Relaxed structures: P63/mmc Ti2GaN(0001) on Fm-3m Au(111)

1 cell of Ti2GaN(0001) on 1 of Au(111), with [1-210] along [10-1]; the film is strained by −2.9% and −2.9% in the plane and +1.7% along its normal. The learned potential PET-MAD placed the film on the substrate, for up to three pairs of terminations. DFT then relaxed up to 6 Å on each side of the interface, with the rest of the substrate held and the rest of the film rigid, and the same atoms of each slab alone.

The interface (5 Au, 2 Ga, 2 N and 4 Ti atoms), relaxed in r2SCAN+rVV10:
13
Lattice="2.9074 0 0 -1.4537 2.5178 0 0 0 36" pbc="T T F"
Au 0.001 1.676 6.508
Au 1.454 2.514 8.936
Au 1.454 0.839 11.307
Au 0.005 1.671 13.668
Au -1.438 2.498 16.067
Ti 1.462 0.824 18.282
N 0.009 1.663 19.444
Ti -1.444 2.501 20.628
Ga 1.463 0.824 22.817
Ti 1.46 2.5 24.978
N 0.007 1.662 26.166
Ti 1.462 0.823 27.343
Ga 1.463 2.501 29.527

The strained slab of P63/mmc Ti2GaN(0001) alone (2 Ga, 2 N and 4 Ti atoms), relaxed in r2SCAN+rVV10:
8
Lattice="2.9074 0 0 -1.4537 2.5178 0 0 0 25.6" pbc="T T F"
Ti 1.457 0.825 7.183
N -0.006 1.67 8.347
Ti 1.444 2.511 9.523
Ga 1.451 0.83 11.713
Ti 1.448 2.506 13.873
N -0.005 1.668 15.061
Ti 1.45 0.829 16.239
Ga 1.451 2.507 18.423
